Relaxed surfaces of CuPaF6 (R-3)

Miller indices refer to the conventional cell with roughly a = 5.2 Å, c = 15.3 Å. A slab's termination, or an adsorbate's site, needn't be the most stable one. Unless it was free, the lattice is the bulk crystal's, which may come from another functional.

A (01-12) slab (3 Cu, 18 F and 3 Pa atoms), relaxed in r2SCAN+rVV10:
24
Lattice="5.1483 0 0 0 5.8881 0 0 0 27.0711" pbc="T T F"
F 3.199 3.981 7.762
F 1.509 0.172 9.024
F 0.714 3.099 9.088
Pa 2.446 4.235 9.639
Cu 5.075 1.3 9.689
F 4.174 5.418 10.133
F 3.429 2.428 10.253
F 0.861 1.769 11.63
F 1.709 4.592 11.604
F 3.452 0.947 12.925
F 4.21 3.87 12.859
Pa 0 2.08 13.536
Cu 2.574 5.024 13.536
F 1.696 3.213 14.146
F 0.939 0.29 14.212
F 4.287 2.391 15.441
F 3.439 5.456 15.467
F 1.719 1.732 16.818
F 0.974 4.63 16.938
Cu 0.073 2.86 17.382
Pa 2.703 5.813 17.432
F 4.435 1.061 17.983
F 3.64 3.988 18.047
F 1.949 0.179 19.309

A (01-12) slab (3 Cu, 18 F and 3 Pa atoms), relaxed in r2SCAN+rVV10 with the first 8 atoms held:
24
Lattice="5.1483 0 0 0 5.8881 0 0 0 25.7783" pbc="T T F"
F 4.248 2.511 11.599
F 3.422 5.486 11.652
Pa 0 0.693 12.243
Cu 2.574 3.637 12.243
F 1.726 1.789 12.833
F 0.9 4.764 12.887
F 4.323 1.001 14.18
F 3.4 4.023 14.155
F 1.096 1.161 6.72
F 0.882 3.958 7.922
F 3.707 2.704 8.094
Cu 4.466 4.938 8.308
Pa 1.724 1.985 8.492
F 3.022 0.168 8.693
F 0.559 0.63 9.976
F 1.869 3.009 10.342
F 0.987 3.208 14.942
F 1.508 5.851 15.439
Pa 2.496 3.989 16.16
Cu 0.198 1.097 16.374
F 4.114 5.432 16.539
F 4.095 2.571 16.649
F 1.6 2.195 17.142
F 1.723 4.784 17.878

A (2-1-16) slab (7 Cu, 42 F and 7 Pa atoms), relaxed in r2SCAN+rVV10:
56
Lattice="7.8214 0 0 -3.3888 8.2481 0 0 0 29.3861" pbc="T T F"
F 0.94 2.726 7.616
F -0.202 5.307 7.803
F 6.183 3.156 8.878
Cu 4.356 3.491 9.187
Pa 0.4 3.92 9.174
F 2.591 4.137 9.392
F 3.757 1.304 9.484
F 1.141 6.506 9.783
F 0.595 2.155 10.389
F -1.53 7.67 10.674
F -0.522 4.785 10.913
Cu 0.06 0.207 11
Pa 0.539 8.134 11.015
F 5.937 0.626 11.226
F 4.661 3.535 11.422
F 3.733 6.372 11.393
F 1.954 4.164 12.412
F 3.205 1.213 12.501
F 0.799 6.765 12.61
Cu 0.007 4.807 12.934
Pa 3.922 4.865 12.87
F 0.262 0.13 13.186
F -0.836 2.884 13.216
F -1.947 5.589 13.293
F 4.134 3.309 14.313
F 5.328 0.654 14.371
F 3.097 6.133 14.379
Pa -0.522 1.392 14.693
Cu 3.389 1.392 14.693
F 1.449 2.131 15.015
F 0.292 4.9 15.007
F -0.745 7.724 15.073
F 5.335 5.444 16.093
F 6.515 2.655 16.2
F 4.225 8.149 16.17
Pa -0.533 6.168 16.516
Cu 3.382 6.225 16.452
F 2.59 4.268 16.776
F 3.572 1.572 16.885
F 1.435 6.869 16.974
F -0.344 4.661 17.993
F -1.272 7.497 17.964
F 0.84 2.158 18.161
Cu 6.717 2.578 18.386
Pa 2.85 2.898 18.372
F 3.911 6.248 18.473
F 4.919 3.363 18.712
F 6.183 0.63 18.997
F 2.248 4.527 19.603
F 3.021 1.48 19.902
F 0.798 6.896 19.994
Pa 2.989 7.112 20.212
Cu -0.968 7.541 20.199
F -2.794 7.877 20.508
F 3.591 5.726 21.583
F 5.838 0.058 21.77

A (11-26) slab (7 Cu, 42 F and 7 Pa atoms), relaxed in r2SCAN+rVV10:
56
Lattice="7.8214 0 0 -3.3888 8.2481 0 0 0 30.5463" pbc="T T F"
F 5.516 3.477 8.039
F 3.259 4.479 9.365
F 2.951 7.618 9.677
Pa 5.252 3.838 10.016
Cu 1.436 4.235 9.965
F -1.991 5.867 9.964
F -0.365 3.661 10.072
F 5.213 1.71 10.337
F 0.226 8.015 11.279
F 3.139 3.02 11.41
F 1.83 5.765 11.394
Cu -1.583 7.3 11.557
Pa 2.387 7.82 11.628
F 4.352 6.919 11.948
F 7.015 1.269 12.145
F 5.557 4.012 12.125
F 1.818 0.75 13.088
F 0.817 3.526 13.146
F -0.592 6.188 13.186
F 4.603 1.629 13.405
Cu 6.633 2.799 13.426
Pa 2.691 2.609 13.487
F 2.186 7.319 13.691
F 3.508 4.49 13.988
F -0.477 1.552 14.985
F -1.484 4.09 15.025
F -2.756 6.863 15.043
Pa -0.779 6.107 15.273
Cu 3.132 6.107 15.273
F 1.197 5.351 15.503
F -0.074 8.123 15.522
F 2.308 2.413 15.561
F 2.756 7.724 16.558
F 4.078 4.894 16.855
Cu 3.019 1.167 17.121
Pa 6.961 1.357 17.06
F 5.049 2.337 17.141
F 1.013 0.44 17.4
F -0.966 6.026 17.36
F 0.012 3.216 17.458
F 2.637 2.697 18.401
F 0.706 8.202 18.421
F 1.911 5.295 18.598
Pa 3.876 4.393 18.919
Cu 0.025 4.914 18.989
F 6.513 0.945 19.136
F 4.434 6.449 19.153
F 6.037 4.198 19.267
F 4.44 2.256 20.209
Pa 4.4 0.127 20.53
F 2.196 0.305 20.474
F 0.432 6.346 20.582
Cu -2.994 7.979 20.581
F 3.313 4.596 20.869
F 3.004 7.734 21.182
F 4.136 0.489 22.507

A (01-12) slab with CO added as an adsorbate (1 C, 6 Cu, 36 F, 1 O and 6 Pa atoms), relaxed in r2SCAN+rVV10 with the first 26 atoms held:
50
Lattice="5.1483 5.8881 0 -5.1483 5.8881 0 0 0 27.0711" pbc="T T F"
F -1.949 3.982 6.512
F 3.199 3.982 6.512
F 0.714 3.1 7.838
F -3.64 6.061 7.774
F 1.509 6.061 7.774
F 0.714 8.988 7.838
Cu -0.073 1.301 8.439
Pa -2.702 4.236 8.389
Pa 2.446 4.236 8.389
Cu -0.073 7.189 8.439
F -0.974 5.418 8.883
F 4.175 5.418 8.883
F -1.719 2.429 9.003
F -1.719 8.317 9.003
F 0.861 1.77 10.38
F -3.439 4.592 10.354
F 1.709 4.592 10.354
F 0.861 7.658 10.38
F -0.938 3.87 11.61
F -0.938 9.758 11.61
F -1.696 6.835 11.675
F 3.452 6.835 11.675
Pa 0 2.08 12.286
Cu -2.574 5.024 12.286
Cu 2.574 5.024 12.286
Pa 0 7.968 12.286
F 1.715 3.205 12.866
F 1.689 9.106 12.899
F -4.201 6.171 12.957
F 0.954 6.19 12.979
F -0.848 2.362 14.159
F 3.477 5.43 14.181
F -1.655 5.476 14.156
F -0.892 8.281 14.18
F 1.623 7.6 15.51
F -3.461 7.532 15.611
F 0.974 10.459 15.615
F 1.016 4.561 15.661
Pa -2.445 5.737 16.105
Pa 2.673 5.828 16.101
Cu 0.002 8.729 16.122
F -0.802 1.129 16.692
F -1.454 3.916 16.678
F -0.769 6.916 16.73
F -1.49 9.936 16.8
Cu 0.324 2.892 17.001
F -3.198 5.91 18.004
F 1.907 6.042 17.987
C 1.249 2.962 18.52
O 1.836 2.989 19.488

A (01-12) slab (6 Cu, 36 F and 6 Pa atoms), relaxed in r2SCAN+rVV10 with the first 26 atoms held:
48
Lattice="5.1483 5.8881 0 -5.1483 5.8881 0 0 0 27.0711" pbc="T T F"
F -1.949 3.982 6.512
F 3.199 3.982 6.512
F 0.714 3.1 7.838
F -3.64 6.061 7.774
F 1.509 6.061 7.774
F 0.714 8.988 7.838
Cu -0.073 1.301 8.439
Pa -2.702 4.236 8.389
Pa 2.446 4.236 8.389
Cu -0.073 7.189 8.439
F -0.974 5.418 8.883
F 4.175 5.418 8.883
F -1.719 2.429 9.003
F -1.719 8.317 9.003
F 0.861 1.77 10.38
F -3.439 4.592 10.354
F 1.709 4.592 10.354
F 0.861 7.658 10.38
F -0.938 3.87 11.61
F -0.938 9.758 11.61
F -1.696 6.835 11.675
F 3.452 6.835 11.675
Pa 0 2.08 12.286
Cu -2.574 5.024 12.286
Cu 2.574 5.024 12.286
Pa 0 7.968 12.286
F 1.698 3.211 12.896
F 1.698 9.099 12.897
F -4.211 6.177 12.96
F 0.936 6.176 12.96
F -0.856 2.391 14.193
F -1.713 5.454 14.22
F 3.435 5.454 14.22
F -0.859 8.279 14.192
F -3.43 7.612 15.574
F 1.718 7.612 15.573
F 0.973 4.622 15.69
F 0.972 10.51 15.689
Cu 0.072 2.85 16.136
Cu 0.072 8.738 16.136
Pa -2.448 5.804 16.187
Pa 2.7 5.804 16.187
F -0.715 1.05 16.738
F -0.716 6.94 16.736
F -1.509 3.979 16.799
F -1.509 9.867 16.8
F -3.202 6.055 18.064
F 1.945 6.057 18.063

A (01-12) slab (6 Cu, 36 F and 6 Pa atoms), relaxed in HSE06+D4 with the first 26 atoms held:
48
Lattice="5.1483 5.8881 0 -5.1483 5.8881 0 0 0 27.0711" pbc="T T F"
F -1.949 3.982 6.512
F 3.199 3.982 6.512
F 0.714 3.1 7.838
F -3.64 6.061 7.774
F 1.509 6.061 7.774
F 0.714 8.988 7.838
Cu -0.073 1.301 8.439
Pa -2.702 4.236 8.389
Pa 2.446 4.236 8.389
Cu -0.073 7.189 8.439
F -0.974 5.418 8.883
F 4.175 5.418 8.883
F -1.719 2.429 9.003
F -1.719 8.317 9.003
F 0.861 1.77 10.38
F -3.439 4.592 10.354
F 1.709 4.592 10.354
F 0.861 7.658 10.38
F -0.938 3.87 11.61
F -0.938 9.758 11.61
F -1.696 6.835 11.675
F 3.452 6.835 11.675
Pa 0 2.08 12.286
Cu -2.574 5.024 12.286
Cu 2.574 5.024 12.286
Pa 0 7.968 12.286
F 1.676 3.141 12.935
F 1.676 9.029 12.935
F -4.302 6.19 12.986
F 0.846 6.19 12.986
F -0.836 2.379 14.161
F -0.836 8.267 14.161
F -1.834 5.392 14.468
F 3.314 5.392 14.468
F -3.457 7.524 15.711
F 1.691 7.524 15.711
F 0.854 4.607 15.885
F 0.854 10.495 15.885
Cu -0.043 2.791 16.302
Cu -0.043 8.679 16.302
Pa -2.567 5.737 16.388
Pa 2.582 5.737 16.388
F -0.836 0.961 16.901
F -0.836 6.85 16.901
F -1.69 3.941 17.059
F -1.69 9.829 17.059
F -3.318 6.061 18.243
F 1.83 6.061 18.243

A (01-12) slab with CO added as an adsorbate (1 C, 6 Cu, 36 F, 1 O and 6 Pa atoms), relaxed in HSE06+D4 with the first 26 atoms held:
50
Lattice="5.1483 5.8881 0 -5.1483 5.8881 0 0 0 27.0711" pbc="T T F"
F -1.949 3.982 6.512
F 3.199 3.982 6.512
F 0.714 3.1 7.838
F -3.64 6.061 7.774
F 1.509 6.061 7.774
F 0.714 8.988 7.838
Cu -0.073 1.301 8.439
Pa -2.702 4.236 8.389
Pa 2.446 4.236 8.389
Cu -0.073 7.189 8.439
F -0.974 5.418 8.883
F 4.175 5.418 8.883
F -1.719 2.429 9.003
F -1.719 8.317 9.003
F 0.861 1.77 10.38
F -3.439 4.592 10.354
F 1.709 4.592 10.354
F 0.861 7.658 10.38
F -0.938 3.87 11.61
F -0.938 9.758 11.61
F -1.696 6.835 11.675
F 3.452 6.835 11.675
Pa 0 2.08 12.286
Cu -2.574 5.024 12.286
Cu 2.574 5.024 12.286
Pa 0 7.968 12.286
F 1.686 3.143 12.927
F 1.666 9.033 12.945
F -4.277 6.193 12.993
F 0.859 6.204 13.004
F -0.84 2.353 14.132
F -0.842 8.269 14.17
F -1.74 5.435 14.404
F 3.37 5.381 14.428
F 1.638 7.503 15.68
F 0.936 10.45 15.802
F -3.39 7.464 15.895
F 0.991 4.52 15.973
Pa -2.478 5.637 16.332
Pa 2.644 5.774 16.331
Cu -0.088 8.649 16.257
F -0.814 1.063 16.85
F -1.535 3.823 16.94
F -0.788 6.759 16.94
F -1.542 9.923 17.079
Cu 0.256 2.807 17.345
F -3.216 5.811 18.231
F 1.938 6.078 18.22
C 1.216 2.903 18.878
O 1.804 2.946 19.833
